Relaxed surfaces of Li3Te2B3O12 (Ia-3d)

Miller indices refer to the conventional cell with roughly a = 11.2 Å. A slab's termination, or an adsorbate's site, needn't be the most stable one. Unless it was free, the lattice is the bulk crystal's, which may come from another functional.

A (110) slab (24 B, 24 Li, 96 O and 16 Te atoms), relaxed in r2SCAN with the first 76 atoms held:
160
Lattice="9.6508 0 0 -3.2169 9.0989 0 0 0 29.9359" pbc="T T F"
Li 7.238 0 11.394
B -0.804 2.275 11.394
Li 0.804 4.549 11.394
B 2.413 6.824 11.394
O 0.65 2.424 11.717
O 0.958 6.675 11.717
O 5.974 3.274 11.801
O 5.286 5.825 11.801
B 4.021 0.569 12.378
O 3.202 1.822 12.411
Li 4.021 3.981 12.378
Li 7.238 5.118 12.378
O -1.593 7.277 12.411
B -2.413 8.53 12.378
O 8.027 1.676 12.495
O 3.232 7.422 12.495
O 5.476 0.774 12.67
O 5.784 8.325 12.67
O 2.069 4.127 13.28
O -0.46 4.971 13.28
O 1.148 0.422 13.447
Te 1.608 2.275 13.363
Te 6.434 2.275 13.363
Te 0 6.824 13.363
Te 4.825 6.824 13.363
O 0.46 8.677 13.447
O 7.392 3.775 14.057
O 3.867 5.324 14.057
O 4.841 2.873 14.232
O 6.419 6.226 14.232
Li 8.847 0.569 14.348
O 0.015 2.728 14.316
B -0.804 3.981 14.348
B 2.413 5.118 14.348
O 1.593 6.371 14.316
Li 2.413 8.53 14.348
O 6.894 1.276 14.926
O 4.365 7.823 14.926
O 2.567 2.125 15.01
O -0.958 6.973 15.01
Li 2.413 0 15.333
B 4.021 2.275 15.333
Li 5.63 4.549 15.333
B -2.413 6.824 15.333
O 4.365 0.854 15.657
O -0.513 4.449 15.741
O 2.122 4.65 15.741
O -2.757 8.245 15.657
B 7.238 1.706 16.318
Li 0.804 2.843 16.318
Li 0.804 6.255 16.318
B 4.021 7.393 16.318
O 8.693 1.351 16.351
O 4.312 3.247 16.435
O 6.947 5.852 16.435
O 2.567 7.748 16.351
O 6.947 3.146 16.609
O 4.312 5.953 16.609
O 1.593 1.051 17.22
O 0.015 8.047 17.22
Te 0 0 17.303
Te 4.825 0 17.303
Te -1.608 4.549 17.303
Te 3.217 4.549 17.303
O 6.419 1.051 17.387
O 4.841 8.047 17.387
O 2.122 3.146 17.997
O -0.513 5.953 17.997
O -0.513 3.247 18.172
O 2.122 5.852 18.172
O 3.867 1.351 18.256
B 2.413 1.706 18.288
Li 5.63 2.843 18.288
Li 5.63 6.255 18.288
B -0.804 7.393 18.288
O -2.259 7.748 18.256
O 5.487 2.488 6.969
O 5.772 6.61 6.969
Li 5.63 4.549 7.094
Li 6.952 1.369 7.538
Li 4.307 7.73 7.538
B 4.394 2.444 7.666
O 3.652 3.716 7.73
O 7.608 5.383 7.73
B 6.866 6.655 7.666
Li 2.413 0 7.817
O 8.498 0.236 7.904
O 2.762 8.863 7.904
O 3.802 1.322 8.362
O -0.461 3.225 8.411
O 2.07 5.873 8.411
O -2.194 7.777 8.362
O 1.134 1.397 8.737
O 0.475 7.701 8.737
B 0.747 2.736 8.862
B 0.862 6.363 8.862
O 6.437 3.487 9.318
O 4.822 5.612 9.318
Te 4.958 0.009 9.376
Te 8.012 4.499 9.373
Te 3.248 4.6 9.373
Te 6.301 9.09 9.376
O 1.662 3.485 9.585
O -0.053 5.614 9.585
O 5.918 1.42 10.188
O 5.341 7.679 10.188
O 8.589 1.354 10.317
O 4.179 3.199 10.319
O 7.081 5.9 10.319
O 2.67 7.744 10.317
B 5.643 2.834 10.408
B 5.616 6.264 10.408
Li 2.511 1.658 10.478
Li -0.903 7.441 10.478
O 3.755 0.13 10.933
O -2.147 8.969 10.933
O -1.13 3.707 11.034
O 2.738 5.392 11.034
O 9.141 0.834 18.942
O 4.352 4.463 18.874
O 6.907 4.636 18.874
O 2.118 8.264 18.942
Li 7.238 0 19.056
B -0.723 2.283 19.289
B 2.332 6.816 19.289
Li 0.804 4.549 19.374
O 1.994 1.276 19.623
O 7.422 2.127 19.643
O 3.838 6.971 19.643
O -0.386 7.822 19.623
B 3.999 3.957 20.227
B 7.261 5.142 20.227
Li 3.809 0.574 20.308
O 4.945 2.813 20.345
O 6.314 6.286 20.345
Li -2.2 8.525 20.308
O 0.044 2.811 20.38
O 2.63 3.732 20.395
O -1.021 5.367 20.395
O 1.565 6.287 20.38
O 5.988 0.491 21.218
O 5.271 8.608 21.218
Te 1.723 2.244 21.325
Te 6.556 2.348 21.264
Te 4.703 6.751 21.264
Te -0.114 6.854 21.325
O 7.084 4.153 21.485
O 4.175 4.946 21.485
B 8.914 0.653 21.896
O 3.241 1.495 21.947
O -1.633 7.604 21.947
B 2.345 8.445 21.896
O 0.585 0.787 21.995
O 1.024 8.312 21.995
O 8.079 1.69 22.345
Li -0.473 4.049 22.336
Li 2.081 5.05 22.336
O 3.181 7.409 22.345
O 1.256 3.37 22.677
O 0.352 5.729 22.677

A (100) slab (24 B, 24 Li, 96 O and 16 Te atoms), relaxed in r2SCAN with the first 64 atoms held:
160
Lattice="11.1438 0 0 0 11.1438 0 0 0 25.4038" pbc="T T F"
O 0.431 0.55 10.687
O 10.712 5.022 10.687
O 5.14 6.122 10.687
O 6.003 10.594 10.687
O 7.926 1.008 11.144
O 3.217 4.564 11.144
O 8.789 6.579 11.144
O 2.355 10.136 11.144
O 4.564 2.236 11.263
O 6.579 3.336 11.263
O 1.008 7.808 11.263
O 10.136 8.908 11.263
B 1.393 0 11.694
Li 4.179 0 11.694
B 6.965 0 11.694
Li 9.751 0 11.694
Te 2.786 2.786 11.694
Te 8.358 2.786 11.694
Li 1.393 5.572 11.694
B 4.179 5.572 11.694
Li 6.965 5.572 11.694
B 9.751 5.572 11.694
Te 2.786 8.358 11.694
Te 8.358 8.358 11.694
O 10.136 2.236 12.126
O 1.008 3.336 12.126
O 6.579 7.808 12.126
O 4.564 8.908 12.126
O 2.355 1.008 12.244
O 8.789 4.564 12.244
O 3.217 6.579 12.244
O 7.926 10.136 12.244
O 6.003 0.55 12.702
O 5.14 5.022 12.702
O 10.712 6.122 12.702
O 0.431 10.594 12.702
B 0 2.786 13.087
Li 5.572 2.786 13.087
Li 0 8.358 13.087
B 5.572 8.358 13.087
O 7.808 2.355 13.473
O 3.336 3.217 13.473
O 8.908 7.926 13.473
O 2.236 8.789 13.473
O 9.365 0.431 13.93
O 1.778 5.14 13.93
O 7.35 6.003 13.93
O 3.794 10.712 13.93
O 0.55 1.778 14.049
O 10.594 3.794 14.049
O 5.022 7.35 14.049
O 6.122 9.365 14.049
Te 0 0 14.48
Te 5.572 0 14.48
Li 2.786 1.393 14.48
B 8.358 1.393 14.48
B 2.786 4.179 14.48
Li 8.358 4.179 14.48
Te 0 5.572 14.48
Te 5.572 5.572 14.48
Li 2.786 6.965 14.48
B 8.358 6.965 14.48
B 2.786 9.751 14.48
Li 8.358 9.751 14.48
O 6.126 0.538 7.249
O 10.592 6.109 7.248
Li 5.201 2.424 7.273
Li 0.375 7.992 7.27
O 6.42 4.493 7.368
O 10.296 10.065 7.367
O 8.649 3.48 7.72
O 8.068 9.051 7.72
O 3.419 2.155 7.796
O 2.155 7.727 7.796
B 7.615 4.271 8.079
B 9.101 9.842 8.078
O 1.609 0.509 8.165
O 10.1 1.57 8.244
O 3.963 6.078 8.165
O 6.614 7.143 8.241
B 9.729 2.99 8.573
O 10.989 3.724 8.575
B 6.987 8.562 8.571
O 5.727 9.297 8.573
B 2.78 1.403 8.678
Li 3.049 3.831 8.746
B 2.792 6.974 8.678
Li 2.526 9.401 8.745
Te 5.553 0.048 8.89
Te 11.09 0.009 8.871
Te 0.019 5.62 8.891
Te 5.627 5.582 8.872
O 3.725 0.148 9.235
Li 8.224 1.28 9.151
O 1.847 5.722 9.237
Li 8.491 6.853 9.151
O 7.538 5.007 9.284
O 9.179 10.577 9.284
O 6.135 1.825 9.415
O 4.991 3.845 9.434
O 10.58 7.397 9.415
O 0.582 9.417 9.434
O 2.239 2.36 9.882
O 3.334 7.931 9.882
O 9.106 2.868 9.95
O 7.606 8.439 9.951
B 5.557 2.816 10.316
B 0.014 8.388 10.315
Li 0.087 2.781 10.479
Li 5.489 8.357 10.481
O 5.04 1.818 14.774
O 0.532 7.39 14.773
O 6.223 3.822 14.883
O 10.494 9.394 14.882
O 7.37 0.326 15.007
O 3.777 5.111 14.975
O 9.346 5.898 15.007
O 1.795 10.684 14.975
O 8.848 2.248 15.545
O 2.183 3.279 15.534
O 7.868 7.821 15.545
O 3.389 8.852 15.534
B 5.627 2.766 15.754
B 11.09 8.337 15.753
Li 10.749 2.688 15.935
Li 5.967 8.261 15.937
O 10.901 0.589 16.298
O 0.546 5.171 16.337
O 5.816 6.161 16.298
O 5.027 10.743 16.337
O 3.248 1.207 16.516
O 2.324 6.779 16.516
O 6.521 2.114 16.628
O 10.195 7.685 16.628
O 4.696 3.459 16.73
O 0.876 9.031 16.729
B 3.827 0.025 16.869
B 1.746 5.597 16.868
Te 2.996 3.004 17.213
Te 2.576 8.576 17.213
Te 8.159 2.816 17.3
O 7.416 4.619 17.274
Te 8.558 8.387 17.301
O 9.301 10.19 17.275
O 9.793 3.636 17.453
B 6.181 5.361 17.475
O 6.925 9.208 17.455
B 10.536 10.932 17.475
Li 9.326 5.512 17.648
Li 7.394 11.084 17.648
O 2.46 4.803 17.753
O 3.112 10.375 17.753
O 8.162 1.507 18.531
O 8.557 7.077 18.531
O 5.526 5.475 18.569
O 0.048 11.044 18.569
O 2.491 2.326 18.793
O 3.082 7.899 18.793
Li 1.658 0.56 18.896
Li 3.916 6.134 18.894
